Relaxed structures from a DFT study of RuAl (Pm-3m); in tension along [211]

They can include metastable forms, forms that only their symmetry keeps from distorting, and reference structures, such as a clean host or a free molecule. Many lattices were held, and may come from another functional.

The crystal (RuAl), relaxed in r2SCAN with its tensile strain held at 1% and its other strains free:
{"group": "C2/m", "cell": {"a": 4.219, "b": 4.202, "c": 3.002, "beta": 90.62}, "sites": [["Al", "2d", 0, 0.5, 0.5], ["Ru", "2a", 0, 0, 0]]}

The crystal (RuAl), relaxed in r2SCAN with its tensile strain held at 2.5% and its other strains free:
{"group": "C2/m", "cell": {"a": 4.226, "b": 4.182, "c": 3.033, "beta": 91.51}, "sites": [["Al", "2d", 0, 0.5, 0.5], ["Ru", "2a", 0, 0, 0]]}

The crystal (RuAl), relaxed in r2SCAN with its tensile strain held at 5% and its other strains free:
{"group": "C2/m", "cell": {"a": 4.242, "b": 4.149, "c": 3.085, "beta": 92.97}, "sites": [["Al", "2d", 0, 0.5, 0.5], ["Ru", "2a", 0, 0, 0]]}

The crystal (RuAl), relaxed in r2SCAN with its tensile strain held at 7.5% and its other strains free:
{"group": "C2/m", "cell": {"a": 4.265, "b": 4.116, "c": 3.135, "beta": 94.41}, "sites": [["Al", "2d", 0, 0.5, 0.5], ["Ru", "2a", 0, 0, 0]]}

The crystal (RuAl), relaxed in r2SCAN with its tensile strain held at 10% and its other strains free:
{"group": "C2/m", "cell": {"a": 4.292, "b": 4.083, "c": 3.183, "beta": 95.83}, "sites": [["Al", "2d", 0, 0.5, 0.5], ["Ru", "2a", 0, 0, 0]]}

The crystal (RuAl), relaxed in r2SCAN with its tensile strain held at 12.5% and its other strains free:
{"group": "C2/m", "cell": {"a": 4.327, "b": 4.049, "c": 3.229, "beta": 97.25}, "sites": [["Al", "2d", 0, 0.5, 0.5], ["Ru", "2a", 0, 0, 0]]}

The crystal (RuAl), relaxed in r2SCAN with its tensile strain held at 15% and its other strains free:
{"group": "C2/m", "cell": {"a": 4.371, "b": 4.014, "c": 3.27, "beta": 98.68}, "sites": [["Al", "2d", 0, 0.5, 0.5], ["Ru", "2a", 0, 0, 0]]}

The crystal (RuAl), relaxed in r2SCAN with its tensile strain held at 17.5% and its other strains free:
{"group": "C2/m", "cell": {"a": 4.426, "b": 3.973, "c": 3.307, "beta": 100.13}, "sites": [["Al", "2d", 0, 0.5, 0.5], ["Ru", "2a", 0, 0, 0]]}

The crystal (RuAl), relaxed in r2SCAN with its tensile strain held at 22.5% and its other strains free:
{"group": "C2/m", "cell": {"a": 4.556, "b": 3.892, "c": 3.373, "beta": 102.91}, "sites": [["Al", "2d", 0, 0.5, 0.5], ["Ru", "2a", 0, 0, 0]]}

The crystal (RuAl), relaxed in r2SCAN with its tensile strain held at 25% and its other strains free:
{"group": "C2/m", "cell": {"a": 4.631, "b": 3.843, "c": 3.405, "beta": 104.21}, "sites": [["Al", "2d", 0, 0.5, 0.5], ["Ru", "2a", 0, 0, 0]]}

The crystal (RuAl), relaxed in r2SCAN with its tensile strain held at 27.5% and its other strains free:
{"group": "C2/m", "cell": {"a": 4.707, "b": 3.791, "c": 3.439, "beta": 105.41}, "sites": [["Al", "2d", 0, 0.5, 0.5], ["Ru", "2a", 0, 0, 0]]}

The crystal (RuAl), relaxed in r2SCAN with its tensile strain held at 20% and its other strains free:
{"group": "C2/m", "cell": {"a": 4.486, "b": 3.933, "c": 3.342, "beta": 101.52}, "sites": [["Al", "2d", 0, 0.5, 0.5], ["Ru", "2a", 0, 0, 0]]}

The crystal (RuAl), relaxed in PBEsol with its tensile strain held at 1% and its other strains free:
{"group": "C2/m", "cell": {"a": 4.213, "b": 4.196, "c": 2.998, "beta": 90.6}, "sites": [["Al", "2d", 0, 0.5, 0.5], ["Ru", "2a", 0, 0, 0]]}

The crystal (RuAl), relaxed in PBEsol with its tensile strain held at 2.5% and its other strains free:
{"group": "C2/m", "cell": {"a": 4.218, "b": 4.176, "c": 3.031, "beta": 91.48}, "sites": [["Al", "2d", 0, 0.5, 0.5], ["Ru", "2a", 0, 0, 0]]}

The crystal (RuAl), relaxed in PBEsol with its tensile strain held at 5% and its other strains free:
{"group": "C2/m", "cell": {"a": 4.233, "b": 4.141, "c": 3.084, "beta": 92.91}, "sites": [["Al", "2d", 0, 0.5, 0.5], ["Ru", "2a", 0, 0, 0]]}

The crystal (RuAl), relaxed in PBEsol with its tensile strain held at 7.5% and its other strains free:
{"group": "C2/m", "cell": {"a": 4.253, "b": 4.107, "c": 3.136, "beta": 94.31}, "sites": [["Al", "2d", 0, 0.5, 0.5], ["Ru", "2a", 0, 0, 0]]}

The crystal (RuAl), relaxed in PBEsol with its tensile strain held at 10% and its other strains free:
{"group": "C2/m", "cell": {"a": 4.278, "b": 4.074, "c": 3.186, "beta": 95.7}, "sites": [["Al", "2d", 0, 0.5, 0.5], ["Ru", "2a", 0, 0, 0]]}

The crystal (RuAl), relaxed in PBEsol with its tensile strain held at 12.5% and its other strains free:
{"group": "C2/m", "cell": {"a": 4.31, "b": 4.039, "c": 3.234, "beta": 97.09}, "sites": [["Al", "2d", 0, 0.5, 0.5], ["Ru", "2a", 0, 0, 0]]}

The crystal (RuAl), relaxed in PBEsol with its tensile strain held at 15% and its other strains free:
{"group": "C2/m", "cell": {"a": 4.348, "b": 4.001, "c": 3.279, "beta": 98.46}, "sites": [["Al", "2d", 0, 0.5, 0.5], ["Ru", "2a", 0, 0, 0]]}

The crystal (RuAl), relaxed in PBEsol with its tensile strain held at 17.5% and its other strains free:
{"group": "C2/m", "cell": {"a": 4.395, "b": 3.959, "c": 3.321, "beta": 99.83}, "sites": [["Al", "2d", 0, 0.5, 0.5], ["Ru", "2a", 0, 0, 0]]}

The crystal (RuAl), relaxed in PBEsol with its tensile strain held at 22.5% and its other strains free:
{"group": "C2/m", "cell": {"a": 4.512, "b": 3.872, "c": 3.397, "beta": 102.51}, "sites": [["Al", "2d", 0, 0.5, 0.5], ["Ru", "2a", 0, 0, 0]]}

The crystal (RuAl), relaxed in PBEsol with its tensile strain held at 25% and its other strains free:
{"group": "C2/m", "cell": {"a": 4.551, "b": 3.815, "c": 3.455, "beta": 103.45}, "sites": [["Al", "2d", 0, 0.5, 0.5], ["Ru", "2a", 0, 0, 0]]}

The crystal (RuAl), relaxed in PBEsol with its tensile strain held at 20% and its other strains free:
{"group": "C2/m", "cell": {"a": 4.451, "b": 3.916, "c": 3.36, "beta": 101.19}, "sites": [["Al", "2d", 0, 0.5, 0.5], ["Ru", "2a", 0, 0, 0]]}

The crystal (RuAl), relaxed in RPBE with its tensile strain held at 1% and its other strains free:
{"group": "C2/m", "cell": {"a": 4.275, "b": 4.258, "c": 3.042, "beta": 90.61}, "sites": [["Al", "2d", 0, 0.5, 0.5], ["Ru", "2a", 0, 0, 0]]}

The crystal (RuAl), relaxed in RPBE with its tensile strain held at 2.5% and its other strains free:
{"group": "C2/m", "cell": {"a": 4.281, "b": 4.237, "c": 3.075, "beta": 91.49}, "sites": [["Al", "2d", 0, 0.5, 0.5], ["Ru", "2a", 0, 0, 0]]}

The crystal (RuAl), relaxed in RPBE with its tensile strain held at 5% and its other strains free:
{"group": "C2/m", "cell": {"a": 4.296, "b": 4.203, "c": 3.128, "beta": 92.93}, "sites": [["Al", "2d", 0, 0.5, 0.5], ["Ru", "2a", 0, 0, 0]]}

The crystal (RuAl), relaxed in RPBE with its tensile strain held at 7.5% and its other strains free:
{"group": "C2/m", "cell": {"a": 4.318, "b": 4.169, "c": 3.179, "beta": 94.35}, "sites": [["Al", "2d", 0, 0.5, 0.5], ["Ru", "2a", 0, 0, 0]]}

The crystal (RuAl), relaxed in RPBE with its tensile strain held at 10% and its other strains free:
{"group": "C2/m", "cell": {"a": 4.346, "b": 4.135, "c": 3.229, "beta": 95.77}, "sites": [["Al", "2d", 0, 0.5, 0.5], ["Ru", "2a", 0, 0, 0]]}

The crystal (RuAl), relaxed in RPBE with its tensile strain held at 12.5% and its other strains free:
{"group": "C2/m", "cell": {"a": 4.381, "b": 4.101, "c": 3.275, "beta": 97.19}, "sites": [["Al", "2d", 0, 0.5, 0.5], ["Ru", "2a", 0, 0, 0]]}

The crystal (RuAl), relaxed in RPBE with its tensile strain held at 15% and its other strains free:
{"group": "C2/m", "cell": {"a": 4.424, "b": 4.064, "c": 3.318, "beta": 98.6}, "sites": [["Al", "2d", 0, 0.5, 0.5], ["Ru", "2a", 0, 0, 0]]}

The crystal (RuAl), relaxed in RPBE with its tensile strain held at 17.5% and its other strains free:
{"group": "C2/m", "cell": {"a": 4.477, "b": 4.023, "c": 3.357, "beta": 100.02}, "sites": [["Al", "2d", 0, 0.5, 0.5], ["Ru", "2a", 0, 0, 0]]}

The crystal (RuAl), relaxed in RPBE with its tensile strain held at 22.5% and its other strains free:
{"group": "C2/m", "cell": {"a": 4.609, "b": 3.938, "c": 3.424, "beta": 102.81}, "sites": [["Al", "2d", 0, 0.5, 0.5], ["Ru", "2a", 0, 0, 0]]}

The crystal (RuAl), relaxed in RPBE with its tensile strain held at 25% and its other strains free:
{"group": "C2/m", "cell": {"a": 4.662, "b": 3.889, "c": 3.472, "beta": 103.91}, "sites": [["Al", "2d", 0, 0.5, 0.5], ["Ru", "2a", 0, 0, 0]]}

The crystal (RuAl), relaxed in RPBE with its tensile strain held at 20% and its other strains free:
{"group": "C2/m", "cell": {"a": 4.54, "b": 3.981, "c": 3.391, "beta": 101.43}, "sites": [["Al", "2d", 0, 0.5, 0.5], ["Ru", "2a", 0, 0, 0]]}

The crystal (RuAl), relaxed in RPBE with its tensile strain held at 27.5% and its other strains free:
{"group": "C2/m", "cell": {"a": 4.707, "b": 3.818, "c": 3.532, "beta": 104.73}, "sites": [["Al", "2d", 0, 0.5, 0.5], ["Ru", "2a", 0, 0, 0]]}
